Relaxed structures: I41/amd TiO2(101) on C2/c Nb2O5(100)

3 cells of TiO2(101) on 2 of Nb2O5(100), with [13-1] along [011]; the film is strained by −2.4% and −4.9% in the plane and +3.9% along its normal. The learned potential PET-MAD placed the film on the substrate, for up to three pairs of terminations. DFT then relaxed up to 6 Å on each side of the interface, with the rest of the substrate held and the rest of the film rigid, and the same atoms of each slab alone.

The interface (24 Nb, 132 O and 36 Ti atoms), relaxed in r2SCAN+rVV10:
192
Lattice="4.868 5.5447 0 -4.868 5.5447 0 0 0 53.76" pbc="T T F"
O -0.14 2.349 7.257
O 0.142 5.122 7.261
O -0.14 7.894 7.257
O 0.142 10.666 7.261
O -2.331 4.896 8.04
O 2.537 4.896 8.04
O -2.537 7.67 8.043
O 2.331 7.67 8.043
Nb 1.077 3.539 8.058
Nb -1.086 6.312 8.059
Nb 3.782 6.312 8.059
Nb 1.077 9.084 8.058
O -0.515 0.87 9.849
O 0.513 3.641 9.85
O -0.515 6.415 9.849
O 0.513 9.186 9.85
O -2.154 2.777 11.186
O -2.716 5.55 11.186
O 2.152 5.55 11.186
O -2.154 8.322 11.186
Nb 1.184 4.093 11.587
Nb -1.183 6.865 11.587
Nb 3.685 6.865 11.587
Nb 1.184 9.637 11.587
O 0.352 2.2 12.393
O -0.352 4.972 12.393
O 0.352 7.744 12.393
O -0.352 10.517 12.393
O -2.786 3.915 13.484
O 2.082 3.915 13.484
O -2.082 6.687 13.484
O 2.786 6.687 13.484
Nb 1.259 2.033 14.3
Nb -1.259 4.805 14.3
Nb 3.609 4.805 14.3
Nb 1.259 7.578 14.3
O 0.276 0.571 14.682
O -0.276 3.344 14.682
O 0.276 6.116 14.682
O -0.276 8.888 14.682
O 1.948 2.5 16.022
O -1.948 5.272 16.022
O 2.92 5.272 16.022
O 1.948 8.045 16.022
O -0.276 1.657 17.361
O 0.276 4.429 17.361
O -0.276 7.201 17.361
O 0.276 9.974 17.361
Nb 1.259 2.967 17.743
Nb -1.259 5.739 17.743
Nb 3.609 5.739 17.743
Nb 1.259 8.512 17.743
O -2.082 3.858 18.559
O 2.786 3.858 18.559
O -2.786 6.63 18.559
O 2.082 6.63 18.559
O -0.349 5.536 19.63
O 0.346 8.359 19.638
O 0.336 2.791 19.671
O 4.517 5.59 19.677
Nb 1.194 6.451 20.369
Nb -1.171 3.695 20.52
Nb -3.681 6.497 20.499
Nb -1.141 9.263 20.515
O 2.144 5.005 20.846
O -2.688 5.035 20.858
O -2.188 7.819 20.854
O 2.668 7.779 20.872
O 0.206 6.9 21.99
O -0.513 9.726 22.236
O 0.563 1.347 22.302
O -0.513 4.025 22.258
O 2.499 5.885 23.51
O 2.211 8.491 23.519
O -2.249 5.725 23.587
O 2.349 3.025 23.654
Nb 0.904 7.033 23.68
Nb -1.343 4.1 24.045
Nb 3.53 4.447 24.019
Nb -3.537 7.006 24.027
O -0.139 8.237 24.727
O 0.077 2.916 24.841
O -4.646 5.494 24.843
O 0.046 5.738 24.759
O -1.993 3.789 25.947
O 2.897 4.777 25.921
O -2.265 7.002 25.923
Ti -0.478 7.024 26.408
Ti -0.332 3.33 26.768
Ti -0.326 10.713 26.773
O -0.035 1.475 26.968
O 1.591 7.026 26.991
O -0.085 5.219 27.128
O -0.064 8.833 27.087
O 1.456 3.361 27.546
O -3.418 5.152 27.609
Ti 1.722 5.237 27.67
Ti -3.091 7.026 27.727
Ti 1.734 8.826 27.67
O -1.295 7.043 28.31
O -1.32 3.182 28.377
O 3.545 5.295 28.378
O 1.411 5.289 29.566
O -3.441 7.046 29.61
O 1.413 8.76 29.567
Ti -1.655 3.319 30.243
Ti 3.216 5.187 30.24
Ti -1.633 7.028 30.202
O -1.312 5.166 30.373
O -1.312 8.886 30.39
O 3.55 7.024 30.498
O 0.143 3.341 31.124
O 0.153 10.715 31.113
O 0.092 7.027 31.186
Ti 0.464 1.482 31.331
Ti 0.464 5.178 31.331
Ti 0.464 8.875 31.331
O -2.605 3.319 31.975
O 2.263 5.168 31.975
O -2.605 7.016 31.975
O 0.103 1.496 33.224
O 0.103 5.192 33.224
O 0.103 8.889 33.224
Ti 1.902 5.181 33.858
Ti -2.966 7.029 33.858
Ti 1.902 8.877 33.858
O 2.228 3.332 34.067
O -2.64 5.181 34.067
O 2.229 7.029 34.067
O -1.194 3.331 34.788
O 3.674 5.179 34.788
O -1.194 7.028 34.788
Ti -0.866 1.482 34.984
Ti -0.866 5.178 34.984
Ti -0.866 8.875 34.984
O 0.933 1.471 35.629
O 0.933 5.168 35.629
O 0.933 8.864 35.629
O -1.227 1.496 36.877
O -1.227 5.192 36.877
O -1.227 8.889 36.877
Ti 0.572 1.484 37.512
Ti 0.572 5.181 37.512
Ti 0.572 8.877 37.512
O 0.898 3.332 37.721
O -3.97 5.181 37.721
O 0.899 7.029 37.721
O -2.524 3.331 38.441
O 2.344 5.179 38.441
O -2.524 7.028 38.441
Ti 2.672 3.33 38.638
Ti -2.196 5.178 38.638
Ti 2.672 7.026 38.638
O -0.397 1.471 39.283
O -0.397 5.168 39.283
O -0.397 8.864 39.283
O 2.311 3.344 40.531
O -2.557 5.192 40.531
O 2.311 7.04 40.531
Ti -0.758 1.484 41.166
Ti -0.758 5.181 41.166
Ti -0.758 8.877 41.166
O -0.432 3.332 41.375
O 4.436 5.181 41.375
O -0.432 7.029 41.375
O 1.017 1.486 42.088
O 1.017 5.183 42.088
O 1.017 8.879 42.088
Ti 1.391 3.333 42.237
Ti -3.477 5.181 42.237
Ti 1.391 7.029 42.237
O -1.746 5.179 42.921
O 3.122 7.028 42.921
O -1.746 8.876 42.921
O 0.933 3.332 44.147
O -3.935 5.181 44.147
O 0.933 7.029 44.147
O -1.723 3.332 44.922
Ti 2.769 3.33 44.94
Ti -2.099 5.179 44.94
O 3.145 5.18 44.922
O -1.723 7.028 44.922
Ti 2.769 7.027 44.94
Ti 0.108 3.331 45.751
Ti 0.108 7.027 45.751
Ti 0.108 10.724 45.751
O -0.391 1.483 46.01
O -0.391 5.179 46.01
O -0.391 8.876 46.01
O 1.74 3.331 46.49
O -3.128 5.179 46.49
O 1.74 7.027 46.49

The strained slab of I41/amd TiO2(101) alone (72 O and 36 Ti atoms), relaxed in r2SCAN+rVV10:
108
Lattice="4.868 5.5447 0 -4.868 5.5447 0 0 0 33.6" pbc="T T F"
O -2.041 3.334 6.555
O 2.826 5.182 6.556
O -2.041 7.03 6.555
O 0.085 1.485 7.058
O 0.085 5.181 7.06
O 0.085 8.878 7.059
Ti -0.422 3.333 7.3
Ti 4.445 5.181 7.3
Ti -0.422 7.029 7.3
O 1.429 3.333 8.127
O -3.439 5.181 8.127
Ti 1.791 5.181 8.111
Ti -3.076 7.029 8.109
O 1.429 7.03 8.127
Ti 1.792 8.878 8.109
O -1.238 3.33 8.905
O 3.63 5.179 8.905
O -1.238 7.027 8.905
O 1.435 5.182 10.135
O -3.434 7.03 10.135
O 1.435 8.879 10.135
Ti -1.7 3.33 10.82
Ti 3.168 5.179 10.82
Ti -1.701 7.027 10.82
O -1.31 5.178 10.934
O 3.558 7.026 10.934
O -1.31 8.874 10.934
O 0.107 3.331 11.734
O 0.107 7.028 11.734
O 0.107 10.724 11.734
Ti 0.451 1.482 11.878
Ti 0.451 5.178 11.878
Ti 0.451 8.875 11.878
O -2.618 3.32 12.523
O 2.25 5.168 12.523
O -2.618 7.016 12.523
O 0.09 1.496 13.771
O 0.09 5.192 13.771
O 0.09 8.889 13.771
Ti 1.889 5.181 14.406
Ti -2.979 7.029 14.406
Ti 1.889 8.878 14.406
O 2.216 3.333 14.615
O -2.652 5.181 14.615
O 2.216 7.029 14.615
O -1.207 3.331 15.335
O 3.661 5.18 15.335
O -1.207 7.028 15.335
Ti -0.879 1.482 15.532
Ti -0.879 5.178 15.532
Ti -0.879 8.875 15.532
O 0.92 1.471 16.177
O 0.92 5.168 16.177
O 0.92 8.864 16.177
O -1.24 1.496 17.425
O -1.24 5.192 17.425
O -1.24 8.889 17.425
Ti 0.559 1.485 18.06
Ti 0.559 5.181 18.06
Ti 0.559 8.878 18.06
O 0.886 3.333 18.268
O -3.982 5.181 18.268
O 0.886 7.029 18.268
O -2.537 3.331 18.989
O 2.331 5.18 18.989
O -2.537 7.028 18.989
Ti 2.659 3.33 19.186
Ti -2.209 5.178 19.186
Ti 2.659 7.027 19.186
O -0.41 1.471 19.83
O -0.41 5.168 19.83
O -0.41 8.864 19.83
O 2.299 3.344 21.078
O -2.57 5.192 21.078
O 2.298 7.04 21.078
Ti -0.771 1.485 21.713
Ti -0.771 5.181 21.713
Ti -0.771 8.878 21.713
O -0.444 3.333 21.922
O 4.424 5.181 21.922
O -0.444 7.029 21.922
O 1.005 1.486 22.635
O 1.005 5.183 22.635
O 1.005 8.879 22.635
Ti 1.378 3.333 22.785
Ti -3.49 5.181 22.785
Ti 1.378 7.03 22.785
O -1.759 5.18 23.468
O 3.109 7.028 23.468
O -1.759 8.876 23.468
O 0.92 3.333 24.695
O -3.947 5.181 24.695
O 0.92 7.029 24.695
O -1.736 3.332 25.47
Ti 2.757 3.331 25.487
Ti -2.111 5.179 25.487
O 3.132 5.18 25.47
O -1.736 7.028 25.47
Ti 2.757 7.027 25.487
Ti 0.095 3.331 26.299
Ti 0.095 7.027 26.299
Ti 0.095 10.724 26.299
O -0.403 1.483 26.558
O -0.403 5.179 26.558
O -0.403 8.876 26.558
O 1.728 3.331 27.038
O -3.14 5.179 27.038
O 1.728 7.028 27.038
